Relaxed structures: R-3m TlSbTe2(10-14) on P-4m2 Si3Ge(112) [diamond structure (110)]

3 cells of TlSbTe2(10-14) on 3 of Si3Ge(112), with [20-2-1] along [20-1]; the film is strained by +2.0% and +0.5% in the plane and +0.1% along its normal. The learned potential PET-MAD placed the film on the substrate, for up to three pairs of terminations. DFT then relaxed up to 6 Å on each side of the interface, with the rest of the substrate held and the rest of the film rigid, and the same atoms of each slab alone.

The interface (36 Ge, 12 H, 21 Sb, 108 Si, 42 Te and 21 Tl atoms), relaxed in r2SCAN+rVV10:
240
Lattice="5.4703 7.7543 0 -10.9406 7.7543 0 0 0 60.48" pbc="T T F"
H -1.89 1.839 7.933
H -4.942 3.796 7.918
H 0.528 3.796 7.918
H -7.316 5.804 7.903
H -1.846 5.804 7.903
H 3.625 5.804 7.903
H -10.456 7.722 7.945
H -4.986 7.722 7.945
H 0.485 7.722 7.945
H -7.36 9.593 7.933
H -1.89 9.593 7.933
H -4.942 11.55 7.918
Si -4.063 3.798 9.126
Si 1.407 3.798 9.126
Ge -2.754 5.775 9.143
Ge 2.717 5.775 9.143
Si -4.063 11.552 9.126
Ge -2.753 13.53 9.143
Si -9.588 7.719 9.162
Si -4.117 7.719 9.162
Si 1.353 7.719 9.162
Si -8.218 9.62 9.159
Si -2.747 9.62 9.159
Si 2.723 9.62 9.159
Si -1.355 1.853 11.046
Si -6.826 9.607 11.046
Si -1.355 9.607 11.046
Ge 0.006 3.818 11.055
Si -6.844 5.774 11.082
Si -1.374 5.774 11.082
Si -5.474 7.686 11.074
Si -0.004 7.686 11.074
Ge -5.465 11.573 11.055
Ge 0.006 11.573 11.055
Si -6.844 13.529 11.082
Si -5.474 15.441 11.074
Si -4.105 3.836 13.021
Si 1.366 3.836 13.021
Si -2.733 5.747 13.003
Si 2.737 5.747 13.003
Si -9.567 7.663 12.979
Si -4.097 7.663 12.979
Si 1.374 7.663 12.979
Ge -8.206 9.629 12.998
Ge -2.736 9.629 12.998
Ge 2.735 9.629 12.998
Si -4.105 11.59 13.021
Si -2.733 13.502 13.003
Si 0 3.805 14.935
Si -6.838 5.724 14.915
Si -1.368 5.724 14.915
Ge -5.47 7.682 14.935
Ge 0 7.682 14.935
Si -5.47 11.559 14.935
Si 0 11.559 14.935
Si -6.838 13.478 14.915
Ge -5.47 15.436 14.935
Si -1.368 1.885 14.954
Si -6.838 9.64 14.954
Si -1.368 9.64 14.954
Si -4.103 3.794 16.854
Si 1.368 3.794 16.854
Ge -2.735 5.752 16.873
Ge 2.735 5.752 16.873
Si -9.573 7.71 16.893
Si -4.103 7.71 16.893
Si 1.368 7.71 16.893
Si -8.205 9.629 16.873
Si -2.735 9.629 16.873
Si 2.735 9.629 16.873
Si -4.103 11.549 16.854
Ge -2.735 13.507 16.873
Si -1.368 1.865 18.793
Ge 0 3.823 18.812
Si -6.838 5.781 18.831
Si -1.368 5.781 18.831
Si -5.47 7.7 18.812
Si 0 7.7 18.812
Si -6.838 9.619 18.793
Si -1.368 9.619 18.793
Ge -5.47 11.577 18.812
Ge 0 11.577 18.812
Si -6.838 13.535 18.831
Si -5.47 15.454 18.812
Si -9.573 7.69 20.731
Si -4.103 7.69 20.731
Si 1.368 7.69 20.731
Si -4.103 3.851 20.77
Si 1.368 3.851 20.77
Si -2.735 5.77 20.75
Si 2.735 5.77 20.75
Ge -8.205 9.648 20.75
Ge -2.735 9.648 20.75
Ge 2.735 9.648 20.75
Si -4.103 11.605 20.77
Si -2.735 13.525 20.75
Si -1.368 1.922 22.708
Si 0 3.841 22.689
Si -6.838 5.76 22.67
Si -1.368 5.76 22.67
Ge -5.47 7.718 22.689
Ge 0 7.718 22.689
Si -6.838 9.676 22.708
Si -1.368 9.676 22.708
Si -5.47 11.595 22.689
Si 0 11.595 22.689
Si -6.838 13.514 22.67
Ge -5.47 15.472 22.689
Si -4.103 3.831 24.608
Si 1.368 3.831 24.608
Ge -2.735 5.788 24.628
Ge 2.735 5.789 24.628
Si -9.573 7.746 24.647
Si -4.103 7.746 24.647
Si 1.368 7.746 24.647
Si -8.205 9.666 24.628
Si -2.735 9.666 24.628
Si 2.735 9.666 24.628
Si -4.103 11.585 24.608
Ge -2.735 13.543 24.628
Si -1.346 1.837 26.513
Si -1.315 5.783 26.535
Si -0.034 7.732 26.533
Ge -0.088 11.641 26.474
Ge 0.023 3.799 26.579
Si -6.901 5.845 26.631
Si -5.458 7.726 26.577
Si -6.839 9.625 26.581
Si -1.395 9.659 26.57
Ge -5.47 11.587 26.602
Si -6.824 13.562 26.592
Si -5.424 15.457 26.605
Si -4.072 3.895 28.267
Ge 2.612 9.631 28.329
Si -2.671 5.769 28.419
Si -3.981 7.704 28.426
Si 1.464 3.842 28.502
Si 2.722 5.804 28.479
Si 1.278 7.65 28.454
Ge -8.164 9.61 28.599
Ge -2.685 9.703 28.609
Si -4.138 11.6 28.612
Si -2.795 13.526 28.611
Si -9.653 7.719 28.652
Si -0.063 3.797 30.235
Si -1.658 2.125 30.315
Si -5.17 3.825 30.276
Ge -5.35 7.63 30.337
Si -6.67 5.65 30.36
Ge 5.065 7.814 30.429
Si -1.53 5.57 30.469
Ge -0.051 7.609 30.486
Si -1.141 9.736 30.488
Si -5.607 11.79 30.469
Si 3.763 5.775 30.566
Si -6.706 9.608 30.555
Sb -3.09 3.771 31.941
Te 1.558 8.069 32.499
Te -4.29 6.989 32.622
Te 0.465 3.51 32.72
Te -4.598 12.815 32.665
Te -7.719 8.663 32.789
Sb -7.193 5.537 32.906
Sb -10.502 8.301 32.888
Te -1.744 10.211 32.91
Tl 2.979 5.349 33.332
Tl -1.081 6.642 33.72
Tl -4.742 9.833 33.927
Tl -5.213 3.791 35.627
Tl -1.69 1.302 36.169
Tl -8.924 6.433 36.305
Te -1.896 4.69 36.429
Te -5.58 7.307 36.413
Te -9.218 9.919 36.374
Sb 1.08 5.203 36.588
Sb -2.668 7.788 36.638
Te 0.574 8.247 36.595
Sb -6.372 10.371 36.622
Te -2.976 10.83 36.615
Te -6.707 13.416 36.643
Te 1.178 5.209 39.485
Te -2.469 7.793 39.485
Te -6.115 10.378 39.485
Tl -2.128 4.38 39.607
Tl -5.775 6.965 39.607
Sb 0.606 8.262 39.606
Tl -9.421 9.55 39.607
Sb -3.041 10.847 39.606
Sb -6.687 13.432 39.606
Te 3.677 8.735 39.727
Te 0.03 11.32 39.727
Te -3.617 13.904 39.727
Te 0.606 8.274 42.699
Te -3.041 10.859 42.699
Te -6.688 13.444 42.699
Tl 0.947 4.861 42.821
Tl -2.7 7.446 42.821
Sb 3.681 8.744 42.821
Tl -6.347 10.031 42.821
Sb 0.034 11.328 42.821
Sb -3.613 13.913 42.821
Te -2.366 4.046 42.941
Te -6.013 6.631 42.941
Te -9.659 9.216 42.941
Te 3.68 8.756 45.913
Te 0.033 11.34 45.913
Te -3.613 13.925 45.913
Sb -2.362 4.055 46.035
Sb -6.009 6.64 46.035
Tl 0.375 7.927 46.035
Sb -9.655 9.225 46.035
Tl -3.272 10.512 46.035
Tl -6.919 13.097 46.035
Te 0.709 4.527 46.155
Te -2.938 7.112 46.155
Te -6.585 9.697 46.155
Te -2.486 3.879 49.189
Te -6.133 6.464 49.189
Te -9.78 9.049 49.189
Tl 3.333 8.241 49.262
Tl -0.314 10.826 49.262
Tl -3.96 13.41 49.262
Sb 0.547 4.282 49.39
Sb -3.1 6.867 49.39
Te 0.018 7.415 49.422
Sb -6.747 9.451 49.39
Te -3.629 10 49.422
Te -7.276 12.585 49.422
Te 0.58 4.338 52.297
Te -3.067 6.923 52.297
Sb 0.125 7.539 52.264
Te -6.714 9.508 52.297
Sb -3.522 10.124 52.264
Sb -7.169 12.709 52.264
Te 3.08 7.866 52.534
Te -0.567 10.451 52.534
Te -4.214 13.036 52.534
Tl -2.668 3.601 52.567
Tl -6.315 6.185 52.567
Tl -9.962 8.77 52.567

The strained slab of R-3m TlSbTe2(10-14) alone (21 Sb, 42 Te and 21 Tl atoms), relaxed in r2SCAN+rVV10:
84
Lattice="5.4703 7.7543 0 -10.9406 7.7543 0 0 0 33.6" pbc="T T F"
Te -1.273 1.784 7.104
Te -4.92 4.368 7.104
Te -8.567 6.953 7.104
Tl 0.851 8.667 7.141
Tl -2.795 11.252 7.141
Tl -6.442 13.836 7.141
Te 1.219 5.304 7.313
Te -2.427 7.889 7.313
Te -6.074 10.474 7.313
Sb -1.937 4.73 7.383
Sb -5.585 7.314 7.382
Sb -9.231 9.9 7.382
Te -1.842 4.853 10.228
Sb 1.265 5.374 10.234
Te -5.489 7.438 10.228
Sb -2.382 7.959 10.233
Te -9.136 10.023 10.228
Sb -6.029 10.544 10.233
Tl -1.514 1.434 10.322
Tl -5.161 4.018 10.322
Tl -8.808 6.603 10.322
Te 0.649 8.37 10.445
Te -2.998 10.954 10.444
Te -6.645 13.539 10.444
Te 1.116 5.162 13.462
Te -2.531 7.747 13.462
Te -6.178 10.332 13.462
Tl -2.19 4.334 13.584
Tl -5.837 6.918 13.584
Sb 0.544 8.216 13.584
Tl -9.484 9.503 13.584
Sb -3.103 10.801 13.584
Sb -6.75 13.386 13.584
Te 3.614 8.689 13.704
Te -0.033 11.273 13.704
Te -3.679 13.858 13.704
Te 0.543 8.228 16.676
Te -3.104 10.813 16.676
Te -6.751 13.398 16.676
Tl 0.884 4.815 16.798
Tl -2.763 7.4 16.798
Sb 3.618 8.697 16.798
Tl -6.409 9.984 16.798
Sb -0.029 11.282 16.798
Sb -3.675 13.867 16.798
Te -2.428 4 16.918
Te -6.075 6.585 16.918
Te -9.722 9.17 16.918
Te 3.618 8.709 19.89
Te -0.029 11.294 19.89
Te -3.676 13.879 19.89
Sb -2.424 4.009 20.012
Sb -6.071 6.593 20.012
Tl 0.312 7.881 20.012
Sb -9.718 9.178 20.012
Tl -3.335 10.465 20.012
Tl -6.982 13.05 20.012
Te 0.646 4.481 20.132
Te -3.001 7.066 20.132
Te -6.647 9.651 20.132
Te -2.549 3.833 23.166
Te -6.196 6.418 23.166
Tl 3.271 8.195 23.239
Te -9.843 9.002 23.166
Tl -0.376 10.779 23.239
Tl -4.023 13.364 23.239
Sb 0.485 4.236 23.367
Sb -3.162 6.82 23.367
Te -0.045 7.369 23.399
Sb -6.809 9.405 23.367
Te -3.692 9.954 23.399
Te -7.339 12.539 23.399
Sb 0.062 7.493 26.241
Sb -3.585 10.078 26.241
Sb -7.232 12.662 26.241
Te 0.518 4.292 26.274
Te -3.129 6.877 26.274
Te -6.776 9.461 26.274
Tl -2.731 3.554 26.544
Tl -6.378 6.139 26.544
Te 3.017 7.82 26.511
Tl -10.025 8.724 26.544
Te -0.63 10.404 26.511
Te -4.276 12.989 26.511
